Relaxed structures from a DFT study of Ti at the Σ5 (210)[001] symmetric tilt grain boundary in bcc Mo

They can include metastable forms and reference structures, such as a clean host or a free molecule. Learned potentials proposed many of the starting structures, and made any amorphous part.

A periodic cell (Mo145Ti), relaxed in r2SCAN with the first 21 atoms held:
146
Lattice="12.6031 0 0 0 7.0453 0 0 0 26.1918" pbc="T T T"
Mo 9.452 1.679 0
Mo 4.401 1.765 0.131
Mo 6.965 1.769 0.29
Mo 2.405 4.184 1.033
Mo 5.536 4.225 1.046
Mo 8.645 4.182 1.039
Mo 11.814 4.15 1.012
Mo 0.781 6.439 1.406
Mo 10.29 6.401 1.434
Mo 7.126 6.347 1.508
Mo 3.927 6.376 1.476
Mo 11.779 6.347 24.684
Mo 2.375 6.376 24.716
Mo 5.52 6.439 24.786
Mo 8.614 6.401 24.758
Mo 0.765 4.225 25.146
Mo 3.897 4.184 25.158
Mo 7.091 4.15 25.18
Mo 10.26 4.182 25.152
Mo 11.94 1.769 25.902
Mo 1.901 1.765 26.061
Mo 11.821 1.42 2.276
Mo 2.431 1.409 2.369
Mo 5.534 1.386 2.481
Mo 8.665 1.392 2.45
Mo 0.815 3.527 3.029
Mo 10.244 3.527 3.043
Mo 3.979 3.535 3.07
Mo 7.097 3.528 3.09
Mo 2.384 5.664 3.696
Mo 5.534 5.657 3.742
Mo 8.685 5.656 3.723
Mo 11.839 5.666 3.66
Mo 0.805 0.693 4.402
Mo 10.268 0.691 4.426
Mo 3.952 0.697 4.452
Mo 7.108 0.696 4.467
Mo 2.381 2.831 5.138
Mo 11.835 2.829 5.11
Mo 5.533 2.838 5.194
Mo 8.683 2.832 5.169
Mo 0.808 4.936 5.812
Mo 3.958 4.941 5.847
Mo 10.26 4.933 5.824
Mo 7.109 4.944 5.862
Mo 2.383 7.044 6.528
Mo 11.835 7.043 6.504
Mo 5.532 0.002 6.585
Mo 8.686 -0.001 6.562
Mo 0.805 2.104 7.229
Mo 3.951 2.11 7.276
Mo 7.107 2.114 7.282
Mo 10.262 2.104 7.255
Mo 2.381 4.215 7.92
Mo 11.838 4.213 7.894
Mo 5.533 4.219 7.985
Mo 8.687 4.216 7.955
Mo 0.805 6.357 8.637
Mo 10.251 6.353 8.644
Mo 3.968 6.358 8.669
Mo 7.107 6.358 8.69
Mo 11.821 1.397 9.342
Mo 2.392 1.395 9.361
Mo 5.539 1.382 9.431
Mo 8.675 1.387 9.396
Mo 0.792 3.494 10.015
Mo 10.277 3.521 10.026
Mo 3.938 3.525 10.051
Mo 7.113 3.529 10.064
Mo 2.375 5.636 10.632
Mo 11.826 5.647 10.602
Mo 8.73 5.645 10.723
Mo 5.524 5.631 10.819
Mo 10.239 0.688 11.621
Mo 7.079 0.62 11.689
Ti 0.817 0.665 11.669
Mo 3.971 0.663 11.659
Mo 11.816 2.842 12.06
Mo 2.36 2.879 12.066
Mo 5.515 2.904 12.082
Mo 8.7 2.876 12.062
Mo 0.674 5.227 12.798
Mo 10.705 5.311 12.964
Mo 3.163 5.39 13.084
Mo 8.213 5.297 13.227
Mo 5.645 5.284 13.38
Mo 7.068 2.831 14.142
Mo 0.784 2.895 14.099
Mo 3.961 2.873 14.137
Mo 10.194 2.874 14.133
Mo 11.81 0.627 14.531
Mo 2.331 0.664 14.559
Mo 5.484 0.706 14.597
Mo 8.672 0.677 14.566
Mo 0.782 5.64 15.365
Mo 10.173 5.645 15.468
Mo 3.938 5.658 15.545
Mo 7.069 5.664 15.58
Mo 2.358 3.529 16.14
Mo 11.787 3.529 16.128
Mo 5.505 3.524 16.186
Mo 8.624 3.517 16.168
Mo 0.763 1.387 16.763
Mo 3.915 1.397 16.823
Mo 7.068 1.396 16.84
Mo 10.219 1.388 16.798
Mo 2.334 6.361 17.523
Mo 8.649 6.354 17.546
Mo 11.797 6.357 17.503
Mo 5.493 6.355 17.564
Mo 0.768 4.223 18.203
Mo 10.221 4.219 18.235
Mo 3.919 4.22 18.268
Mo 7.07 4.214 18.296
Mo 2.342 2.117 18.922
Mo 8.642 2.107 18.944
Mo 11.793 2.115 18.91
Mo 5.493 2.107 18.959
Mo 0.768 0.005 19.606
Mo 10.218 0.003 19.631
Mo 3.916 0.006 19.659
Mo 7.069 0.003 19.684
Mo 2.344 4.946 20.347
Mo 11.796 4.945 20.329
Mo 5.495 4.938 20.382
Mo 8.646 4.938 20.368
Mo 0.766 2.839 20.995
Mo 10.218 2.835 21.02
Mo 3.915 2.835 21.054
Mo 7.067 2.833 21.084
Mo 2.348 0.699 21.744
Mo 11.795 0.697 21.725
Mo 5.495 0.696 21.79
Mo 8.635 0.694 21.77
Mo 0.77 5.657 22.448
Mo 3.92 5.665 22.494
Mo 7.068 5.669 22.529
Mo 10.22 5.658 22.469
Mo 2.326 3.536 23.122
Mo 8.662 3.529 23.149
Mo 11.811 3.53 23.102
Mo 5.489 3.527 23.165
Mo 0.766 1.387 23.71
Mo 10.24 1.397 23.739
Mo 3.868 1.408 23.821
Mo 7.08 1.421 23.916

A periodic cell (Mo145Ti), relaxed in r2SCAN with the first 21 atoms held:
146
Lattice="12.6031 0 0 0 7.0453 0 0 0 26.1918" pbc="T T T"
Mo 9.452 1.679 0
Mo 4.401 1.765 0.131
Mo 6.965 1.769 0.29
Mo 2.405 4.184 1.033
Mo 5.536 4.225 1.046
Mo 8.645 4.182 1.039
Mo 11.814 4.15 1.012
Mo 0.781 6.439 1.406
Mo 10.29 6.401 1.434
Mo 7.126 6.347 1.508
Mo 3.927 6.376 1.476
Mo 11.779 6.347 24.684
Mo 2.375 6.376 24.716
Mo 5.52 6.439 24.786
Mo 8.614 6.401 24.758
Mo 0.765 4.225 25.146
Mo 3.897 4.184 25.158
Mo 7.091 4.15 25.18
Mo 10.26 4.182 25.152
Mo 11.94 1.769 25.902
Mo 1.901 1.765 26.061
Mo 11.819 1.42 2.275
Mo 2.426 1.409 2.369
Mo 5.527 1.387 2.481
Mo 8.661 1.394 2.451
Mo 0.812 3.529 3.031
Mo 10.24 3.526 3.041
Mo 3.972 3.537 3.073
Mo 7.09 3.528 3.088
Mo 2.376 5.668 3.701
Mo 5.524 5.658 3.743
Mo 8.678 5.654 3.717
Mo 11.832 5.667 3.66
Mo 0.797 0.696 4.409
Mo 10.262 0.689 4.421
Mo 3.942 0.699 4.451
Mo 7.098 0.697 4.467
Mo 2.372 2.834 5.143
Mo 11.826 2.829 5.11
Mo 5.518 2.839 5.193
Mo 8.673 2.832 5.165
Mo 0.799 4.934 5.816
Mo 10.25 4.936 5.821
Mo 3.943 4.946 5.852
Mo 7.094 4.943 5.859
Mo 2.368 0.002 6.545
Mo 8.671 7.044 6.545
Mo 11.828 7.044 6.505
Mo 5.513 0.004 6.585
Mo 0.79 2.105 7.246
Mo 10.246 2.104 7.237
Mo 3.938 2.116 7.275
Mo 7.094 2.112 7.284
Mo 2.365 4.217 7.943
Mo 8.671 4.216 7.932
Mo 11.82 4.211 7.894
Mo 5.517 4.22 7.985
Mo 0.797 6.353 8.637
Mo 10.241 6.357 8.644
Mo 3.939 6.358 8.684
Mo 7.078 6.361 8.676
Mo 11.827 1.396 9.343
Mo 2.368 1.386 9.387
Mo 5.502 1.384 9.432
Mo 8.651 1.397 9.369
Mo 0.763 3.521 10.02
Mo 10.247 3.494 10.021
Mo 3.927 3.529 10.057
Mo 7.102 3.529 10.058
Mo 8.668 5.637 10.641
Mo 11.82 5.645 10.599
Mo 2.314 5.646 10.716
Mo 5.519 5.633 10.818
Mo 0.799 0.695 11.617
Mo 3.957 0.621 11.682
Mo 7.066 0.663 11.666
Ti 10.226 0.657 11.677
Mo 11.822 2.846 12.061
Mo 2.336 2.884 12.056
Mo 5.518 2.906 12.082
Mo 8.674 2.872 12.071
Mo 10.365 5.219 12.808
Mo 0.332 5.332 12.954
Mo 7.872 5.373 13.09
Mo 2.816 5.306 13.224
Mo 5.385 5.287 13.38
Mo 3.954 2.836 14.139
Mo 0.827 2.884 14.126
Mo 7.059 2.869 14.142
Mo 10.232 2.889 14.105
Mo 11.811 0.631 14.531
Mo 2.342 0.684 14.556
Mo 5.531 0.706 14.599
Mo 8.685 0.662 14.568
Mo 10.226 5.64 15.371
Mo 0.837 5.649 15.463
Mo 7.076 5.658 15.548
Mo 3.946 5.667 15.576
Mo 8.649 3.525 16.149
Mo 11.822 3.531 16.127
Mo 2.384 3.522 16.16
Mo 5.504 3.525 16.186
Mo 0.782 1.394 16.788
Mo 3.939 1.4 16.833
Mo 7.092 1.395 16.831
Mo 10.239 1.386 16.773
Mo 2.356 6.359 17.535
Mo 8.671 6.357 17.533
Mo 11.81 6.36 17.504
Mo 5.517 6.356 17.564
Mo 0.784 4.221 18.227
Mo 10.237 4.223 18.211
Mo 3.941 4.218 18.285
Mo 7.092 4.218 18.278
Mo 2.359 2.111 18.932
Mo 8.659 2.114 18.933
Mo 11.806 2.118 18.909
Mo 5.513 2.108 18.96
Mo 0.778 0.006 19.619
Mo 10.228 0.004 19.616
Mo 3.937 0.005 19.667
Mo 7.089 0.005 19.677
Mo 11.805 4.947 20.329
Mo 2.357 4.945 20.354
Mo 5.512 4.939 20.382
Mo 8.659 4.941 20.36
Mo 0.775 2.838 21.003
Mo 10.227 2.838 21.012
Mo 3.93 2.835 21.061
Mo 7.081 2.835 21.077
Mo 11.801 0.699 21.725
Mo 2.359 0.697 21.751
Mo 5.508 0.696 21.79
Mo 8.646 0.696 21.763
Mo 0.777 5.657 22.452
Mo 3.932 5.664 22.499
Mo 7.079 5.672 22.525
Mo 10.226 5.66 22.464
Mo 2.332 3.535 23.127
Mo 8.668 3.532 23.144
Mo 11.815 3.531 23.101
Mo 5.496 3.527 23.165
Mo 0.769 1.388 23.71
Mo 10.243 1.397 23.738
Mo 3.875 1.407 23.824
Mo 7.088 1.423 23.915

A periodic cell (Mo145Ti), relaxed in r2SCAN with the first 21 atoms held:
146
Lattice="12.6031 0 0 0 7.0453 0 0 0 26.1918" pbc="T T T"
Mo 9.452 1.679 0
Mo 4.401 1.765 0.131
Mo 6.965 1.769 0.29
Mo 2.405 4.184 1.033
Mo 5.536 4.225 1.046
Mo 8.645 4.182 1.039
Mo 11.814 4.15 1.012
Mo 0.781 6.439 1.406
Mo 10.29 6.401 1.434
Mo 7.126 6.347 1.508
Mo 3.927 6.376 1.476
Mo 11.779 6.347 24.684
Mo 2.375 6.376 24.716
Mo 5.52 6.439 24.786
Mo 8.614 6.401 24.758
Mo 0.765 4.225 25.146
Mo 3.897 4.184 25.158
Mo 7.091 4.15 25.18
Mo 10.26 4.182 25.152
Mo 11.94 1.769 25.902
Mo 1.901 1.765 26.061
Mo 11.822 1.419 2.276
Mo 2.43 1.409 2.374
Mo 5.533 1.386 2.483
Mo 8.664 1.395 2.456
Mo 0.816 3.526 3.027
Mo 10.243 3.525 3.041
Mo 3.979 3.534 3.071
Mo 7.096 3.527 3.091
Mo 2.384 5.663 3.701
Mo 5.533 5.656 3.747
Mo 8.684 5.653 3.725
Mo 11.838 5.667 3.667
Mo 0.805 0.693 4.404
Mo 3.952 0.696 4.448
Mo 10.268 0.688 4.423
Mo 7.107 0.695 4.466
Mo 2.384 2.834 5.147
Mo 11.833 2.829 5.111
Mo 5.53 2.839 5.197
Mo 8.678 2.833 5.179
Mo 0.81 4.935 5.815
Mo 3.958 4.945 5.843
Mo 10.257 4.934 5.825
Mo 7.106 4.944 5.858
Mo 2.38 0.003 6.532
Mo 11.834 0.002 6.511
Mo 5.53 0.009 6.602
Mo 8.685 0.001 6.556
Mo 0.802 2.102 7.233
Mo 10.261 2.101 7.247
Mo 3.947 2.12 7.265
Mo 7.111 2.12 7.277
Mo 2.385 4.226 7.931
Mo 11.834 4.214 7.898
Mo 5.532 4.21 7.995
Mo 8.679 4.227 7.956
Mo 0.804 6.351 8.633
Mo 10.256 6.351 8.647
Mo 3.955 6.345 8.666
Mo 7.113 6.345 8.68
Mo 2.39 1.39 9.37
Ti 5.531 1.383 9.448
Mo 8.669 1.387 9.389
Mo 11.83 1.391 9.354
Mo 0.786 3.517 10.007
Mo 10.273 3.513 10.022
Mo 3.937 3.526 10.064
Mo 7.116 3.529 10.079
Mo 11.831 5.657 10.61
Mo 2.356 5.645 10.659
Mo 8.722 5.64 10.709
Mo 5.528 5.646 10.829
Mo 0.826 0.698 11.598
Mo 10.226 0.678 11.622
Mo 3.982 0.617 11.701
Mo 7.08 0.595 11.718
Mo 11.83 2.817 12.052
Mo 2.335 2.864 12.056
Mo 5.513 2.909 12.075
Mo 8.711 2.859 12.064
Mo 0.597 5.283 12.828
Mo 10.624 5.276 12.93
Mo 3.078 5.346 13.127
Mo 8.133 5.291 13.2
Mo 5.582 5.275 13.394
Mo 7.062 2.824 14.14
Mo 0.798 2.895 14.111
Mo 3.961 2.851 14.134
Mo 10.203 2.867 14.129
Mo 11.816 0.604 14.499
Mo 2.315 0.651 14.531
Mo 5.488 0.699 14.61
Mo 8.681 0.662 14.557
Mo 0.797 5.63 15.388
Mo 10.174 5.634 15.448
Mo 3.939 5.654 15.559
Mo 7.067 5.656 15.576
Mo 2.365 3.518 16.14
Mo 11.794 3.522 16.124
Mo 5.503 3.517 16.188
Mo 8.625 3.509 16.161
Mo 0.766 1.382 16.763
Mo 3.92 1.391 16.823
Mo 7.072 1.388 16.838
Mo 10.222 1.381 16.79
Mo 8.654 6.349 17.54
Mo 2.336 6.355 17.522
Mo 11.799 6.352 17.496
Mo 5.497 6.349 17.566
Mo 0.77 4.216 18.209
Mo 10.223 4.214 18.229
Mo 3.922 4.213 18.273
Mo 7.074 4.208 18.292
Mo 2.344 2.111 18.922
Mo 8.646 2.104 18.941
Mo 11.795 2.111 18.906
Mo 5.496 2.103 18.961
Mo 0.768 0.001 19.607
Mo 10.22 7.044 19.626
Mo 3.919 0.001 19.661
Mo 7.073 7.044 19.682
Mo 2.345 4.942 20.347
Mo 11.797 4.941 20.326
Mo 5.498 4.934 20.382
Mo 8.649 4.935 20.365
Mo 0.767 2.835 20.996
Mo 10.219 2.832 21.018
Mo 3.918 2.832 21.056
Mo 7.069 2.829 21.083
Mo 2.349 0.696 21.745
Mo 11.796 0.695 21.723
Mo 5.497 0.693 21.789
Mo 8.637 0.692 21.767
Mo 0.77 5.655 22.448
Mo 3.922 5.662 22.495
Mo 7.07 5.668 22.529
Mo 10.221 5.657 22.467
Mo 2.327 3.534 23.124
Mo 8.663 3.528 23.148
Mo 11.811 3.529 23.1
Mo 5.49 3.525 23.165
Mo 0.766 1.385 23.71
Mo 10.239 1.395 23.739
Mo 3.869 1.407 23.822
Mo 7.08 1.421 23.918

A periodic cell (Mo145Ti), relaxed in r2SCAN with the first 21 atoms held:
146
Lattice="12.6031 0 0 0 7.0453 0 0 0 26.1918" pbc="T T T"
Mo 9.452 1.679 0
Mo 4.401 1.765 0.131
Mo 6.965 1.769 0.29
Mo 2.405 4.184 1.033
Mo 5.536 4.225 1.046
Mo 8.645 4.182 1.039
Mo 11.814 4.15 1.012
Mo 0.781 6.439 1.406
Mo 10.29 6.401 1.434
Mo 7.126 6.347 1.508
Mo 3.927 6.376 1.476
Mo 11.779 6.347 24.684
Mo 2.375 6.376 24.716
Mo 5.52 6.439 24.786
Mo 8.614 6.401 24.758
Mo 0.765 4.225 25.146
Mo 3.897 4.184 25.158
Mo 7.091 4.15 25.18
Mo 10.26 4.182 25.152
Mo 11.94 1.769 25.902
Mo 1.901 1.765 26.061
Mo 11.814 1.423 2.286
Mo 2.424 1.408 2.366
Mo 5.531 1.391 2.486
Mo 8.661 1.394 2.454
Mo 0.807 3.526 3.026
Mo 10.238 3.529 3.048
Mo 3.973 3.534 3.065
Mo 7.094 3.529 3.091
Mo 2.373 5.665 3.697
Mo 5.528 5.656 3.741
Mo 8.679 5.658 3.731
Mo 11.827 5.667 3.67
Mo 0.792 0.694 4.403
Mo 3.942 0.694 4.443
Mo 10.257 0.694 4.427
Mo 7.103 0.696 4.468
Mo 2.368 2.832 5.132
Mo 11.817 2.834 5.125
Mo 5.527 2.839 5.198
Mo 8.675 2.836 5.179
Mo 0.79 4.937 5.814
Mo 3.949 4.942 5.843
Mo 10.246 4.941 5.827
Mo 7.102 4.945 5.859
Mo 2.364 0.004 6.529
Mo 11.817 0.006 6.513
Mo 5.522 0.005 6.569
Mo 8.675 0.008 6.592
Mo 0.79 2.104 7.232
Mo 3.938 2.106 7.259
Mo 7.09 2.121 7.278
Mo 10.249 2.119 7.253
Mo 2.364 4.216 7.909
Mo 11.812 4.228 7.917
Mo 5.524 4.229 7.971
Mo 8.67 4.21 7.983
Mo 0.786 6.353 8.632
Mo 7.084 6.346 8.683
Mo 10.24 6.346 8.654
Mo 3.943 6.356 8.66
Mo 2.358 1.393 9.363
Mo 5.524 1.389 9.401
Ti 8.659 1.388 9.439
Mo 11.8 1.393 9.359
Mo 0.791 3.521 10.005
Mo 3.913 3.516 10.032
Mo 7.077 3.532 10.079
Mo 10.253 3.527 10.055
Mo 2.354 5.657 10.616
Mo 11.826 5.653 10.644
Mo 5.466 5.638 10.735
Mo 8.674 5.651 10.811
Mo 0.764 0.703 11.592
Mo 3.966 0.677 11.637
Mo 7.097 0.589 11.714
Mo 10.201 0.629 11.687
Mo 2.346 2.828 12.054
Mo 5.475 2.868 12.067
Mo 8.677 2.909 12.071
Mo 11.842 2.855 12.056
Mo 0.907 5.28 12.807
Mo 3.468 5.303 12.974
Mo 11.021 5.339 13.095
Mo 5.955 5.294 13.243
Mo 8.524 5.277 13.374
Mo 7.103 2.822 14.137
Mo 0.776 2.897 14.109
Mo 3.972 2.875 14.131
Mo 10.206 2.854 14.134
Mo 2.346 0.613 14.506
Mo 11.852 0.642 14.521
Mo 5.486 0.674 14.567
Mo 8.683 0.694 14.6
Mo 0.781 5.627 15.37
Mo 3.989 5.641 15.479
Mo 10.221 5.649 15.542
Mo 7.094 5.658 15.582
Mo 2.373 3.522 16.129
Mo 11.8 3.518 16.134
Mo 5.534 3.51 16.169
Mo 8.65 3.518 16.182
Mo 0.79 1.38 16.758
Mo 3.936 1.385 16.803
Mo 7.085 1.39 16.838
Mo 10.24 1.39 16.812
Mo 2.362 6.354 17.506
Mo 11.825 6.356 17.512
Mo 5.507 6.35 17.55
Mo 8.663 6.351 17.558
Mo 0.789 4.217 18.204
Mo 3.937 4.215 18.247
Mo 7.084 4.209 18.295
Mo 10.239 4.213 18.256
Mo 2.36 2.114 18.913
Mo 5.505 2.105 18.949
Mo 11.812 2.11 18.915
Mo 8.656 2.104 18.953
Mo 0.789 0.002 19.604
Mo 3.932 0.002 19.646
Mo 10.234 0.001 19.643
Mo 7.076 0 19.683
Mo 2.36 4.943 20.34
Mo 11.813 4.943 20.334
Mo 5.505 4.935 20.377
Mo 8.656 4.937 20.371
Mo 0.781 2.837 20.994
Mo 3.927 2.833 21.046
Mo 10.229 2.833 21.029
Mo 7.075 2.83 21.083
Mo 2.359 0.698 21.739
Mo 11.806 0.695 21.728
Mo 5.502 0.694 21.785
Mo 8.642 0.691 21.773
Mo 0.78 5.656 22.448
Mo 3.928 5.665 22.488
Mo 7.074 5.667 22.529
Mo 10.227 5.656 22.473
Mo 2.333 3.537 23.119
Mo 11.818 3.528 23.104
Mo 5.493 3.527 23.162
Mo 8.667 3.527 23.151
Mo 0.773 1.387 23.709
Mo 10.245 1.396 23.741
Mo 3.874 1.407 23.821
Mo 7.083 1.421 23.917

A periodic cell (Mo145Ti), relaxed in r2SCAN with the first 21 atoms held:
146
Lattice="12.6031 0 0 0 7.0453 0 0 0 26.1918" pbc="T T T"
Mo 9.452 1.679 0
Mo 4.401 1.765 0.131
Mo 6.965 1.769 0.29
Mo 2.405 4.184 1.033
Mo 5.536 4.225 1.046
Mo 8.645 4.182 1.039
Mo 11.814 4.15 1.012
Mo 0.781 6.439 1.406
Mo 10.29 6.401 1.434
Mo 7.126 6.347 1.508
Mo 3.927 6.376 1.476
Mo 11.779 6.347 24.684
Mo 2.375 6.376 24.716
Mo 5.52 6.439 24.786
Mo 8.614 6.401 24.758
Mo 0.765 4.225 25.146
Mo 3.897 4.184 25.158
Mo 7.091 4.15 25.18
Mo 10.26 4.182 25.152
Mo 11.94 1.769 25.902
Mo 1.901 1.765 26.061
Mo 11.825 1.422 2.282
Mo 2.43 1.409 2.372
Mo 8.666 1.394 2.449
Mo 5.531 1.391 2.486
Mo 0.817 3.53 3.036
Mo 10.248 3.527 3.04
Mo 3.975 3.537 3.074
Mo 7.096 3.527 3.083
Mo 2.381 5.669 3.709
Mo 5.527 5.657 3.742
Mo 8.688 5.656 3.717
Mo 11.843 5.668 3.669
Mo 0.807 0.698 4.409
Mo 10.273 0.69 4.42
Mo 3.947 0.699 4.452
Mo 7.107 0.693 4.458
Mo 11.842 2.833 5.123
Mo 2.378 2.838 5.153
Mo 5.521 2.841 5.198
Mo 8.685 2.833 5.16
Mo 0.811 4.941 5.818
Mo 3.948 4.946 5.848
Mo 10.268 4.937 5.822
Mo 7.103 4.943 5.854
Mo 8.688 0.004 6.544
Mo 11.844 0.005 6.513
Mo 2.377 0.01 6.575
Mo 5.521 0.007 6.57
Mo 0.801 2.119 7.244
Mo 10.262 2.104 7.239
Mo 3.954 2.123 7.271
Mo 7.107 2.106 7.266
Mo 8.686 4.218 7.921
Mo 11.845 4.226 7.915
Mo 2.379 4.211 7.972
Mo 5.523 4.232 7.97
Mo 0.807 6.345 8.647
Mo 10.261 6.354 8.637
Mo 3.96 6.345 8.676
Mo 7.101 6.359 8.667
Ti 2.381 1.385 9.429
Mo 5.514 1.391 9.403
Mo 8.681 1.396 9.37
Mo 11.847 1.393 9.36
Mo 0.786 3.526 10.048
Mo 7.123 3.518 10.037
Mo 10.245 3.522 10.008
Mo 3.961 3.531 10.075
Mo 8.685 5.66 10.624
Mo 11.819 5.651 10.64
Mo 5.573 5.642 10.737
Mo 2.367 5.651 10.806
Mo 7.07 0.677 11.644
Mo 10.275 0.705 11.597
Mo 0.833 0.635 11.683
Mo 3.935 0.591 11.713
Mo 8.687 2.825 12.057
Mo 2.356 2.911 12.065
Mo 5.557 2.871 12.07
Mo 11.792 2.862 12.056
Mo 10.127 5.285 12.808
Mo 7.564 5.289 12.98
Mo 0.011 5.357 13.091
Mo 5.077 5.293 13.244
Mo 2.504 5.279 13.368
Mo 3.919 2.823 14.137
Mo 0.814 2.862 14.126
Mo 7.049 2.868 14.137
Mo 10.243 2.902 14.11
Mo 8.672 0.613 14.513
Mo 11.764 0.646 14.519
Mo 2.33 0.697 14.591
Mo 5.529 0.674 14.569
Mo 10.233 5.628 15.373
Mo 7.028 5.64 15.479
Mo 0.792 5.653 15.538
Mo 3.922 5.659 15.579
Mo 8.638 3.52 16.138
Mo 11.812 3.522 16.132
Mo 2.358 3.52 16.174
Mo 5.477 3.51 16.17
Mo 0.765 1.394 16.803
Mo 3.924 1.391 16.832
Mo 7.073 1.382 16.81
Mo 10.215 1.38 16.763
Mo 2.345 6.354 17.548
Mo 8.646 6.352 17.514
Mo 11.784 6.358 17.512
Mo 5.505 6.35 17.55
Mo 0.767 4.215 18.248
Mo 10.217 4.218 18.212
Mo 3.928 4.21 18.285
Mo 7.075 4.214 18.256
Mo 2.348 2.106 18.942
Mo 8.643 2.112 18.924
Mo 11.79 2.112 18.912
Mo 5.503 2.105 18.95
Mo 0.764 0.003 19.632
Mo 10.209 0.001 19.613
Mo 3.932 0 19.666
Mo 7.075 0.002 19.663
Mo 11.79 4.944 20.333
Mo 2.348 4.942 20.358
Mo 5.504 4.935 20.377
Mo 8.644 4.939 20.352
Mo 0.764 2.836 21.011
Mo 10.214 2.836 21.011
Mo 3.923 2.831 21.061
Mo 7.071 2.833 21.067
Mo 11.791 0.696 21.728
Mo 2.353 0.694 21.754
Mo 5.502 0.695 21.785
Mo 8.637 0.696 21.757
Mo 0.77 5.654 22.457
Mo 3.926 5.662 22.499
Mo 7.071 5.671 22.519
Mo 10.217 5.658 22.462
Mo 2.328 3.532 23.129
Mo 8.663 3.532 23.139
Mo 11.809 3.528 23.103
Mo 5.493 3.528 23.162
Mo 0.765 1.387 23.713
Mo 10.237 1.396 23.738
Mo 3.873 1.405 23.825
Mo 7.084 1.423 23.913

A periodic cell (Mo145Ti), relaxed in r2SCAN with the first 21 atoms held:
146
Lattice="12.6031 0 0 0 7.0453 0 0 0 26.1918" pbc="T T T"
Mo 9.452 1.679 0
Mo 4.401 1.765 0.131
Mo 6.965 1.769 0.29
Mo 2.405 4.184 1.033
Mo 5.536 4.225 1.046
Mo 8.645 4.182 1.039
Mo 11.814 4.15 1.012
Mo 0.781 6.439 1.406
Mo 10.29 6.401 1.434
Mo 7.126 6.347 1.508
Mo 3.927 6.376 1.476
Mo 11.779 6.347 24.684
Mo 2.375 6.376 24.716
Mo 5.52 6.439 24.786
Mo 8.614 6.401 24.758
Mo 0.765 4.225 25.146
Mo 3.897 4.184 25.158
Mo 7.091 4.15 25.18
Mo 10.26 4.182 25.152
Mo 11.94 1.769 25.902
Mo 1.901 1.765 26.061
Mo 11.822 1.42 2.277
Mo 2.432 1.41 2.373
Mo 5.535 1.387 2.484
Mo 8.665 1.395 2.456
Mo 0.816 3.527 3.029
Mo 10.245 3.527 3.044
Mo 3.979 3.535 3.069
Mo 7.098 3.528 3.089
Mo 2.385 5.663 3.701
Mo 5.536 5.656 3.747
Mo 8.688 5.654 3.728
Mo 11.84 5.668 3.664
Mo 0.806 0.694 4.399
Mo 3.954 0.696 4.449
Mo 10.27 0.69 4.422
Mo 7.11 0.695 4.469
Mo 2.379 2.833 5.146
Mo 11.836 2.834 5.107
Mo 5.534 2.837 5.2
Mo 8.689 2.832 5.181
Mo 0.809 4.94 5.808
Mo 10.264 4.938 5.822
Mo 3.96 4.942 5.851
Mo 7.113 4.942 5.867
Mo 2.389 0.003 6.533
Mo 11.837 0.01 6.519
Mo 5.535 0.004 6.589
Mo 8.686 0.001 6.563
Mo 0.814 2.112 7.218
Mo 10.255 2.111 7.238
Mo 3.96 2.108 7.271
Mo 7.108 2.109 7.286
Mo 2.383 4.223 7.925
Mo 11.839 4.206 7.903
Mo 5.537 4.221 7.988
Mo 8.691 4.223 7.962
Mo 10.253 6.348 8.641
Mo 0.814 6.35 8.62
Mo 3.971 6.356 8.678
Mo 7.109 6.353 8.697
Ti 11.834 1.403 9.349
Mo 2.373 1.393 9.375
Mo 5.536 1.382 9.433
Mo 8.695 1.386 9.401
Mo 0.799 3.528 10.006
Mo 10.273 3.519 10.029
Mo 3.943 3.518 10.052
Mo 7.113 3.52 10.068
Mo 2.363 5.643 10.641
Mo 11.834 5.673 10.612
Mo 8.738 5.631 10.727
Mo 5.522 5.626 10.818
Mo 0.835 0.696 11.611
Mo 10.215 0.661 11.64
Mo 7.079 0.614 11.701
Mo 3.996 0.654 11.674
Mo 11.841 2.815 12.038
Mo 2.346 2.865 12.061
Mo 5.511 2.893 12.084
Mo 8.701 2.865 12.068
Mo 0.676 5.284 12.81
Mo 10.719 5.277 12.978
Mo 3.167 5.381 13.091
Mo 8.222 5.294 13.23
Mo 5.653 5.282 13.381
Mo 7.07 2.828 14.143
Mo 0.783 2.913 14.103
Mo 3.958 2.874 14.135
Mo 10.197 2.866 14.13
Mo 11.822 0.613 14.51
Mo 2.311 0.65 14.521
Mo 5.475 0.703 14.592
Mo 8.676 0.673 14.566
Mo 0.783 5.631 15.372
Mo 10.174 5.639 15.469
Mo 3.94 5.655 15.547
Mo 7.071 5.661 15.58
Mo 2.357 3.521 16.137
Mo 11.786 3.522 16.125
Mo 5.506 3.52 16.186
Mo 8.625 3.511 16.167
Mo 0.763 1.383 16.755
Mo 3.917 1.394 16.818
Mo 7.069 1.392 16.839
Mo 10.22 1.383 16.795
Mo 2.335 6.359 17.517
Mo 8.649 6.351 17.545
Mo 11.797 6.354 17.501
Mo 5.494 6.353 17.562
Mo 0.769 4.218 18.205
Mo 10.221 4.216 18.234
Mo 3.92 4.217 18.267
Mo 7.07 4.211 18.295
Mo 2.343 2.115 18.919
Mo 8.643 2.105 18.943
Mo 11.794 2.112 18.907
Mo 5.493 2.106 18.958
Mo 0.768 0.003 19.603
Mo 10.219 0.001 19.63
Mo 3.917 0.004 19.658
Mo 7.069 0.001 19.683
Mo 2.344 4.945 20.345
Mo 11.796 4.943 20.328
Mo 5.495 4.936 20.38
Mo 8.646 4.937 20.367
Mo 0.766 2.837 20.994
Mo 10.218 2.834 21.02
Mo 3.916 2.834 21.053
Mo 7.067 2.831 21.084
Mo 2.348 0.698 21.743
Mo 11.795 0.696 21.724
Mo 5.495 0.694 21.788
Mo 8.635 0.693 21.769
Mo 0.77 5.656 22.447
Mo 3.92 5.664 22.493
Mo 7.068 5.668 22.529
Mo 10.22 5.657 22.468
Mo 2.326 3.536 23.122
Mo 8.662 3.529 23.149
Mo 11.811 3.529 23.101
Mo 5.488 3.526 23.164
Mo 0.766 1.386 23.71
Mo 10.239 1.396 23.739
Mo 3.868 1.407 23.821
Mo 7.08 1.421 23.917
